Relaxed structures from a DFT study of randomly placed W atoms on Ta sites in TaC (Fm-3m); 12.0 per 100 lattice sites, or 24% of the Ta sites

They can include metastable forms, forms that only their symmetry keeps from distorting, and reference structures, such as a clean host or a free molecule. Many lattices were held, and may come from another functional. Learned potentials proposed many of the starting structures, and made any amorphous part.

A periodic cell (104 C, 79 Ta and 25 W atoms), relaxed in PBEsol with the lattice free:
208
Lattice="6.6354 -8.8513 6.6301 -11.0413 -6.6261 -0.0011 4.4225 -6.638 -11.0484" pbc="T T T"
Ta -4.388 -13.255 -8.851
C -2.199 -13.271 -8.868
Ta 2.193 -6.633 -8.856
C -4.412 -15.479 -8.841
Ta -0.011 -13.25 -8.834
C -4.423 -11.055 -8.831
Ta -2.206 -11.054 -8.802
Ta 2.22 -11.056 -8.82
C 0.014 -11.041 -8.842
Ta 0.004 -8.85 -8.819
Ta 4.438 -8.859 -8.845
C -2.201 -8.824 -8.836
C 2.216 -8.846 -8.809
C 4.421 -6.645 -8.834
C -2.196 -15.452 -6.667
C 6.641 -11.057 -6.665
C 0.001 -17.696 -6.637
Ta -4.365 -15.495 -6.598
Ta -0.019 -15.51 -6.619
C 2.209 -15.474 -6.617
C -4.415 -13.268 -6.648
Ta 2.225 -13.28 -6.639
C 4.446 -13.278 -6.617
Ta -2.225 -13.235 -6.612
C 0.001 -13.245 -6.629
Ta 6.668 -13.249 -6.563
W -4.432 -11.079 -6.61
C -2.166 -11.053 -6.634
C 2.252 -11.072 -6.626
Ta 4.427 -11.073 -6.607
C -6.635 -11.049 -6.627
W 0.122 -10.996 -6.628
Ta -2.232 -8.869 -6.616
W 2.153 -8.902 -6.584
C -4.394 -8.808 -6.618
C -0.018 -8.83 -6.633
C 4.405 -8.85 -6.642
C 2.217 -6.673 -6.633
Ta 0.004 -6.624 -6.605
Ta 4.439 -6.622 -6.622
Ta 2.164 -4.419 -6.607
W -2.224 -17.611 -6.516
W -2.265 -15.581 -4.49
W 4.32 -13.314 -4.463
W -2.266 -11.034 -4.485
C -4.389 -6.631 -4.454
C -0.004 -19.919 -4.415
Ta 2.269 -19.911 -4.444
C -2.191 -17.792 -4.403
Ta -0.021 -17.69 -4.423
C 2.198 -17.693 -4.411
Ta 4.442 -17.696 -4.423
C 6.652 -17.65 -4.431
C -0.024 -15.48 -4.412
Ta 2.238 -15.461 -4.417
C 4.482 -15.485 -4.4
C 8.87 -15.523 -4.412
C -4.438 -15.435 -4.422
W 6.708 -15.394 -4.369
W 8.788 -13.423 -4.378
Ta -4.398 -13.26 -4.44
C -2.19 -13.293 -4.424
Ta 0.033 -13.256 -4.444
C 2.214 -13.25 -4.372
C 6.582 -13.176 -4.419
C -4.409 -11.059 -4.414
C -0.031 -11.05 -4.434
Ta 2.204 -11.053 -4.428
C 4.479 -11.09 -4.415
Ta -6.595 -11.048 -4.441
W 6.747 -10.922 -4.439
Ta -4.415 -8.857 -4.434
C 2.219 -8.861 -4.411
C -6.624 -8.838 -4.391
C -2.196 -8.822 -4.424
Ta 0.031 -8.843 -4.448
Ta 4.394 -8.841 -4.432
W 2.205 -6.687 -4.443
W -2.214 -6.572 -4.411
C -0.005 -6.635 -4.427
C 4.404 -6.64 -4.413
Ta -0.005 -4.433 -4.416
C 2.223 -4.449 -4.399
W 6.71 -13.336 -2.347
Ta 0.007 -19.913 -2.207
Ta -2.219 -17.697 -2.227
C 0.009 -17.689 -2.208
Ta 2.234 -17.705 -2.188
Ta -4.405 -15.487 -2.234
C -2.191 -15.488 -2.249
Ta 0.029 -15.468 -2.195
C 2.227 -15.486 -2.219
C 6.627 -15.49 -2.195
Ta 4.424 -15.426 -2.204
C -4.394 -13.266 -2.215
Ta -2.191 -13.265 -2.219
C -0.002 -13.268 -2.226
C 4.426 -13.273 -2.191
C 8.85 -13.282 -2.203
C -6.626 -11.054 -2.206
C -2.198 -11.058 -2.248
Ta 0.018 -11.057 -2.193
C 2.227 -11.095 -2.213
Ta 4.436 -11.113 -2.224
C 6.63 -11.099 -2.237
Ta -4.413 -11.036 -2.195
W -6.563 -8.913 -2.156
C -0.01 -8.85 -2.228
C 4.426 -8.85 -2.215
C -8.802 -8.844 -2.195
C -4.419 -8.827 -2.228
Ta -2.223 -8.845 -2.224
Ta 2.218 -8.834 -2.211
C -6.622 -6.645 -2.213
Ta -4.421 -6.623 -2.193
C -2.213 -6.633 -2.221
Ta -0.001 -6.649 -2.232
C 2.214 -6.631 -2.219
Ta 4.425 -6.625 -2.201
Ta -2.191 -4.422 -2.229
C 0.005 -4.417 -2.213
Ta 2.203 -4.41 -2.184
W 0.032 -2.199 -2.198
W 2.131 -13.32 -2.122
W 2.137 -15.372 -0.07
W 0.061 -13.317 -0.057
C 6.65 -13.287 -0.054
W -6.624 -6.501 -0.058
C -2.186 -17.694 -0.018
Ta 0.053 -17.702 0.001
C -4.389 -15.479 -0.014
Ta -2.179 -15.481 0.009
C 0.005 -15.491 0.009
C 4.387 -15.462 0.015
C -2.17 -13.272 -0.004
C 2.293 -13.26 0.013
Ta -4.433 -13.25 0.01
W -6.557 -11.073 -0.016
Ta -2.219 -11.054 0.002
C -0.004 -11.09 -0.006
Ta 2.212 -11.066 -0.008
C 4.421 -11.072 -0.01
Ta 6.622 -11.085 0.02
C -4.409 -11.047 -0.006
W -8.922 -8.881 0.01
C 2.217 -8.854 -0.003
Ta 4.429 -8.853 0.007
C -6.678 -8.81 -0.016
Ta -4.426 -8.846 -0.02
C -2.212 -8.845 -0.001
Ta 0.006 -8.842 0.004
C -8.813 -6.663 -0.006
C -4.428 -6.634 0.003
Ta -2.191 -6.642 -0.002
C 0.008 -6.626 0.005
Ta 2.217 -6.646 0.021
C 4.419 -6.634 0.005
C -6.624 -4.375 0.036
Ta -4.453 -4.434 -0.032
C -2.211 -4.407 -0.01
Ta 0.032 -4.404 0.006
C 2.267 -4.425 -0.014
Ta -2.196 -2.188 -0.014
C -0.015 -2.22 -0.01
Ta 0.016 -0.038 -0.007
W 4.554 -13.263 0.089
W 2.193 -4.39 2.096
Ta -2.198 -17.679 2.189
Ta -4.406 -15.485 2.21
C -2.182 -15.486 2.221
Ta 0.029 -15.473 2.209
C -4.404 -13.268 2.218
Ta -2.19 -13.279 2.217
C 0.018 -13.269 2.217
Ta 2.211 -13.262 2.208
C 4.424 -13.269 2.216
C -6.65 -11.055 2.237
Ta -4.432 -11.057 2.193
C -2.208 -11.064 2.207
Ta 0.016 -11.067 2.187
C 2.223 -11.059 2.22
Ta 4.438 -11.071 2.207
C 6.642 -11.071 2.233
Ta -6.645 -8.87 2.153
C 0.008 -8.854 2.225
Ta 2.211 -8.862 2.214
C 4.426 -8.857 2.238
C -4.426 -8.834 2.203
Ta -2.196 -8.847 2.221
C -2.212 -6.633 2.207
Ta 0.022 -6.633 2.226
C 2.221 -6.615 2.24
Ta 4.417 -6.619 2.196
C 0.016 -4.424 2.218
C -4.4 -15.482 4.418
Ta -2.187 -15.51 4.435
Ta -4.439 -13.259 4.426
C -2.186 -13.283 4.421
C 2.221 -13.27 4.407
Ta -2.164 -11.051 4.419
C 0.007 -11.068 4.406
W 2.14 -11.099 4.411
C 4.414 -11.059 4.416
Ta 4.417 -8.859 4.446
Ta 0.027 -8.828 4.448
W 0.032 -13.266 4.495
C 2.223 -8.862 4.458
C 4.424 -6.601 4.453

A periodic cell (104 C, 79 Ta and 25 W atoms), relaxed in PBEsol with the lattice free:
208
Lattice="-11.0455 0.0022 -6.627 -4.4237 8.8503 8.8422 4.4168 8.8414 -8.8367" pbc="T T T"
W -4.459 8.754 -13.356
C -6.625 8.881 -13.242
C -6.618 6.625 -11.056
Ta -8.82 6.664 -11.067
C -4.426 8.859 -11.101
Ta -4.407 6.641 -10.995
Ta -6.617 8.846 -11.046
Ta -2.233 8.846 -11.021
C -8.833 8.856 -11.049
C -0.012 8.852 -11.038
C -6.611 11.06 -11.033
W -4.367 11.018 -10.93
W -2.282 6.548 -8.864
C -6.596 8.855 -8.85
W -4.355 9.022 -8.9
W -2.316 11.045 -8.86
C -6.65 13.286 -8.851
Ta -8.829 4.423 -8.837
C -6.593 4.415 -8.829
C -8.828 6.637 -8.832
Ta -6.614 6.62 -8.824
C -4.421 6.767 -8.831
C -2.215 8.812 -8.832
Ta -0.039 8.843 -8.824
Ta -8.852 8.854 -8.838
C 2.227 8.857 -8.831
C -8.825 11.07 -8.84
Ta -6.639 11.076 -8.813
C -4.459 11.117 -8.789
Ta -8.841 13.276 -8.799
W -4.386 6.546 -6.734
C -2.195 11.027 -6.652
Ta -2.193 13.23 -6.661
Ta -8.844 2.215 -6.606
C -6.627 2.217 -6.618
C -8.836 4.403 -6.637
Ta -6.635 4.438 -6.608
C -4.43 4.417 -6.614
Ta -2.234 4.448 -6.627
Ta -11.017 4.458 -6.579
Ta -8.846 6.615 -6.595
C -6.604 6.646 -6.639
C -2.214 6.633 -6.625
Ta 0.001 6.63 -6.615
C 2.209 6.624 -6.639
C -8.83 8.841 -6.621
C -4.417 8.803 -6.633
Ta -2.252 8.829 -6.64
Ta 2.213 8.833 -6.625
Ta -11.051 8.85 -6.613
Ta -6.599 8.851 -6.636
C -0.007 8.873 -6.62
C -11.051 11.065 -6.616
Ta -8.848 11.058 -6.627
C -6.639 11.053 -6.608
Ta -4.443 11.062 -6.625
W 0.044 11.092 -6.65
C 2.214 11.063 -6.626
W -6.593 13.228 -6.646
C -8.828 13.33 -6.615
C -4.403 13.274 -6.627
C -11.023 15.469 -6.646
C -6.669 15.45 -6.619
W -8.851 15.581 -6.565
W -10.997 17.612 -6.537
W -8.867 4.512 -4.467
C -4.413 6.668 -4.481
Ta -11.014 2.243 -4.42
C -8.844 2.216 -4.355
Ta -6.662 2.221 -4.413
C -4.433 2.225 -4.409
C -11.105 4.405 -4.402
C -6.612 4.423 -4.413
W -4.33 4.419 -4.38
C -2.189 4.407 -4.428
Ta -0.008 4.429 -4.429
W -10.958 6.526 -4.429
Ta -6.586 6.617 -4.438
W -2.278 6.567 -4.398
C -0.026 6.636 -4.411
C -8.805 6.665 -4.409
C -11.044 8.797 -4.392
C -6.624 8.838 -4.42
C -2.231 8.805 -4.432
Ta 0.003 8.842 -4.423
Ta -8.85 8.862 -4.406
Ta -11.066 11.051 -4.395
C -8.84 11.067 -4.412
Ta -6.618 11.058 -4.415
C -4.406 11.074 -4.434
Ta -2.199 11.055 -4.414
C -0.016 11.063 -4.433
Ta 2.164 11.064 -4.431
C -11.049 13.309 -4.42
Ta -8.846 13.263 -4.423
C -6.638 13.275 -4.419
Ta -4.431 13.259 -4.409
C -2.216 13.262 -4.412
Ta -0.013 13.277 -4.383
C -8.878 15.468 -4.39
Ta -6.653 15.494 -4.436
C -4.432 15.465 -4.41
W -11.075 15.565 -4.409
W -4.434 8.939 -4.345
W -0.048 15.466 -2.286
C -6.626 2.205 -2.199
Ta -4.419 2.243 -2.208
C -2.213 2.197 -2.204
Ta 0.01 2.201 -2.212
Ta -11.02 4.425 -2.234
C -8.831 4.402 -2.242
Ta -6.651 4.408 -2.216
C -4.43 4.437 -2.18
Ta -2.218 4.435 -2.248
C 0.001 4.411 -2.197
Ta -8.86 6.646 -2.23
C -6.624 6.624 -2.225
Ta -4.397 6.615 -2.219
C -2.206 6.637 -2.184
Ta -0.008 6.634 -2.225
C -11.049 6.676 -2.224
C -13.267 8.834 -2.185
Ta -6.598 8.85 -2.212
C -4.414 8.826 -2.198
Ta -2.222 8.83 -2.231
C -0.014 8.845 -2.199
W -11.094 8.925 -2.199
C -8.856 8.854 -2.199
W -13.211 11.022 -2.23
Ta -4.448 11.037 -2.225
C -11.029 11.078 -2.199
Ta -8.816 11.058 -2.183
C -6.638 11.07 -2.197
C -2.224 11.075 -2.211
Ta 0.004 11.051 -2.198
Ta -11.042 13.265 -2.199
C -8.84 13.283 -2.187
Ta -6.653 13.295 -2.154
C -4.408 13.256 -2.201
W -2.181 13.314 -2.197
C -0.001 13.275 -2.21
C -6.624 15.492 -2.205
Ta -4.43 15.475 -2.184
C -2.225 15.472 -2.187
C -4.482 2.222 0.016
Ta -2.207 2.226 0.014
C -0.004 2.183 -0.003
Ta -8.876 4.425 0.004
C -6.6 4.412 -0.013
C -2.17 4.394 -0.028
C -13.296 6.641 0.017
Ta -11.065 6.65 0.034
C -8.846 6.622 -0.012
C -4.417 6.611 0
C -0.02 6.642 0.009
Ta -6.628 6.673 -0.007
Ta -13.252 8.842 0
C -11.049 8.848 -0.004
Ta -8.853 8.831 -0.002
C -6.645 8.833 0
C -2.215 8.792 0.009
Ta -4.428 8.86 -0.011
Ta -11.063 11.048 -0.006
W -6.608 10.955 -0.006
C -13.256 11.056 -0.003
C -8.819 11.118 0.014
C -4.42 11.063 0.003
Ta -2.208 11.069 -0.011
C -6.642 13.209 0.031
Ta -4.432 13.286 0.005
C -2.229 13.276 0.003
Ta -0.031 13.268 -0.016
W -8.807 13.386 0.001
C -4.444 15.488 0.014
Ta -2.182 15.493 0.011
W -4.325 4.399 0.051
W -2.253 6.521 0.07
W -2.35 4.404 2.137
C -4.45 4.429 2.221
C -6.642 6.622 2.221
Ta -4.434 6.641 2.218
C -2.163 6.619 2.192
Ta -8.864 6.655 2.205
C -4.415 8.836 2.201
C -13.261 8.883 2.191
Ta -11.052 8.852 2.216
C -8.855 8.87 2.209
Ta -6.645 8.856 2.21
Ta -2.187 8.886 2.244
Ta -4.419 11.048 2.23
Ta -8.829 11.075 2.221
C -6.625 11.073 2.198
C -2.218 11.057 2.208
Ta -2.2 13.245 2.235
C -4.432 13.268 2.211
C -2.208 4.431 4.39
C -4.412 6.631 4.41
Ta -2.197 6.611 4.369
Ta -8.831 8.84 4.427
Ta -4.431 8.833 4.42
C -11.084 8.859 4.431
C -6.628 8.856 4.427
Ta -6.649 11.065 4.428
C -4.397 11.052 4.427
C -2.219 13.256 4.43
Ta -6.62 6.63 4.454
Ta -6.628 8.818 6.644
C -4.419 8.824 6.674

A periodic cell (104 C, 79 Ta and 25 W atoms), relaxed in PBEsol with the lattice free:
208
Lattice="-0.0016 -8.8259 8.8293 -4.43 8.8476 8.8519 -13.2651 -2.207 -2.2054" pbc="T T T"
C -8.834 -2.252 -0.001
C -13.249 -2.205 0.003
Ta -11.029 -2.196 0.005
C -11.058 0.007 0.008
C -6.631 0.002 0.004
Ta -0.008 -0.001 0.001
W -6.674 -2.183 0.084
C -13.251 -4.404 2.226
Ta -11.035 -4.431 2.199
C -8.848 -4.347 2.219
Ta -13.279 -2.189 2.212
C -11.03 -2.206 2.23
C -6.627 -2.202 2.228
Ta -4.423 -2.198 2.183
C -2.214 -2.2 2.215
W -8.802 -2.124 2.189
C -13.259 0.019 2.22
Ta -11.032 0.009 2.225
C -8.843 0.007 2.187
Ta -6.655 0.004 2.22
C -4.436 0.011 2.204
Ta -2.213 0.032 2.214
W -8.887 2.145 2.236
Ta -13.269 2.221 2.235
C -6.627 2.211 2.216
W -4.366 2.186 2.308
W -8.834 0.012 4.346
Ta -13.253 -8.831 4.433
C -13.277 -6.628 4.424
Ta -11.08 -6.62 4.429
C -8.852 -6.627 4.39
Ta -6.631 -6.604 4.423
Ta -13.262 -4.424 4.449
C -11.055 -4.403 4.418
Ta -8.843 -4.424 4.412
C -6.632 -4.411 4.435
Ta -4.422 -4.424 4.423
C -2.21 -4.418 4.426
C -13.279 -2.203 4.439
Ta -11.057 -2.183 4.448
C -8.848 -2.186 4.41
Ta -6.645 -2.2 4.42
C -4.429 -2.193 4.429
Ta -2.204 -2.206 4.418
C -11.035 0.019 4.45
Ta -4.434 0.031 4.421
C -2.223 0.01 4.425
Ta -15.473 2.207 4.428
C -13.263 2.236 4.431
Ta -11.048 2.21 4.429
C -8.848 2.214 4.418
Ta -6.657 2.198 4.424
C -4.438 2.23 4.427
Ta -2.217 2.214 4.423
C -15.478 4.417 4.436
C -11.064 4.429 4.435
Ta -4.425 4.426 4.429
Ta -13.25 0.02 4.462
C -6.649 0.006 4.458
C -13.276 -8.809 6.616
W -11.063 -8.807 6.637
C -8.85 -8.835 6.634
W -13.177 -6.611 6.635
C -11.038 -6.615 6.628
Ta -8.85 -6.616 6.628
C -6.659 -6.638 6.623
C -2.252 -6.642 6.624
W -4.509 -6.519 6.645
C -13.303 -4.414 6.648
Ta -11.061 -4.408 6.642
C -8.815 -4.402 6.617
C -4.401 -4.391 6.612
C -11.059 -2.197 6.617
Ta -8.856 -2.177 6.64
C -6.643 -2.191 6.613
C -2.214 -2.2 6.634
C -8.852 0.006 6.585
C -4.423 -0.016 6.634
Ta -2.224 0.013 6.632
C -15.469 2.215 6.642
W -13.246 2.156 6.571
C -11.061 2.202 6.64
Ta -8.849 2.193 6.64
C -6.647 2.235 6.637
W -4.479 2.174 6.55
C -2.237 2.218 6.643
Ta -15.468 4.418 6.639
C -8.862 4.428 6.639
Ta -6.647 4.437 6.62
C -4.421 4.409 6.635
Ta -11.076 4.46 6.642
C -6.644 6.624 6.644
W -6.575 -4.471 6.673
Ta -2.189 -4.397 6.651
C -15.479 -2.225 6.675
Ta -13.267 -2.201 6.663
Ta -4.427 -2.231 6.668
Ta -15.482 0.013 6.67
C -13.291 -0.009 6.651
W -11.139 -0.013 6.661
W -6.567 0.085 6.69
C -13.269 4.392 6.671
C -11.06 6.636 6.663
W -10.99 -2.199 8.736
Ta -13.274 -8.816 8.797
Ta -8.84 -8.814 8.828
Ta -4.424 -8.829 8.809
C -2.217 -8.803 8.817
C -13.273 -6.597 8.834
Ta -11.059 -6.624 8.827
Ta -6.606 -6.612 8.822
Ta -2.256 -6.592 8.817
C -15.472 -4.4 8.847
Ta -13.283 -4.375 8.84
Ta -8.865 -4.394 8.83
C -6.637 -4.415 8.844
W -4.456 -4.388 8.765
C -2.2 -4.4 8.838
Ta -6.636 -2.208 8.821
C -4.444 -2.199 8.85
W -2.286 -2.243 8.803
Ta -13.25 0.028 8.842
C -11.056 0.002 8.844
Ta -8.862 -0.001 8.836
C -6.647 0.005 8.847
Ta -4.427 0.025 8.849
C -13.279 2.207 8.811
C -8.858 2.215 8.836
Ta -6.617 2.209 8.845
C -4.415 2.21 8.817
C -15.465 4.436 8.843
C -11.077 4.444 8.843
C -6.643 4.428 8.842
C -8.873 6.649 8.827
C -4.427 6.64 8.84
C -8.838 -6.614 8.853
C -4.424 -6.587 8.876
C -11.062 -4.395 8.852
W -15.447 -2.242 8.892
C -13.23 -2.175 8.889
C -8.838 -2.196 8.867
C -15.501 -0.009 8.856
Ta -15.452 2.235 8.857
Ta -11.101 2.227 8.857
W -13.268 4.327 8.935
Ta -8.845 4.439 8.851
Ta -4.443 4.418 8.863
Ta -6.634 6.655 8.856
C -15.482 -6.577 11.038
C -11.053 -6.594 11.042
C -2.209 -6.589 11.035
C -13.269 -4.393 11.041
C -8.854 -4.437 11.041
C -4.434 -4.419 11.005
Ta -2.232 -4.389 11.02
C -11.104 -2.19 11.014
C -6.641 -2.199 11.043
Ta -4.394 -2.183 11.037
Ta -15.482 0.033 11.026
Ta -6.657 0.009 11.033
C -4.4 0.035 11.046
Ta -8.862 2.228 11.038
W -13.234 2.288 11.036
Ta -11.103 4.443 11.029
W -15.46 -4.352 11.105
Ta -11.038 -4.352 11.056
Ta -6.65 -4.403 11.052
C -15.507 -2.175 11.05
W -13.382 -2.247 11.063
W -8.849 -2.19 11.099
C -13.276 0.02 11.055
Ta -11.063 -0.036 11.067
C -8.856 -0.003 11.053
C -15.464 2.218 11.069
C -11.062 2.218 11.063
C -6.652 2.216 11.055
W -4.476 2.24 11.084
C -8.861 4.441 11.073
Ta -6.621 4.409 11.061
C -4.408 4.423 11.055
Ta -4.434 6.636 11.056
Ta -13.273 -4.379 13.231
Ta -8.855 -4.375 13.249
C -6.639 -4.408 13.241
Ta -15.478 -2.193 13.25
W -11.029 -2.203 13.226
C -4.423 -2.199 13.247
C -11.064 0.011 13.25
Ta -4.42 0.015 13.249
Ta -4.439 4.431 13.239
C -13.25 -2.187 13.256
C -8.857 -2.188 13.257
Ta -6.662 -2.182 13.257
C -15.484 0.021 13.271
Ta -13.281 0.008 13.271
Ta -8.847 0.009 13.271
C -6.63 0.02 13.259
C -8.852 2.213 13.295
Ta -6.64 2.222 13.279
C -4.431 2.22 13.266
C -15.482 -2.172 15.465
Ta -13.253 -2.185 15.463
Ta -8.87 -2.186 15.457
Ta -4.428 -2.159 15.46
Ta -11.059 -0.007 15.453
W -6.622 -0.035 15.469
C -4.427 0.03 15.468
C -8.835 0.079 15.471
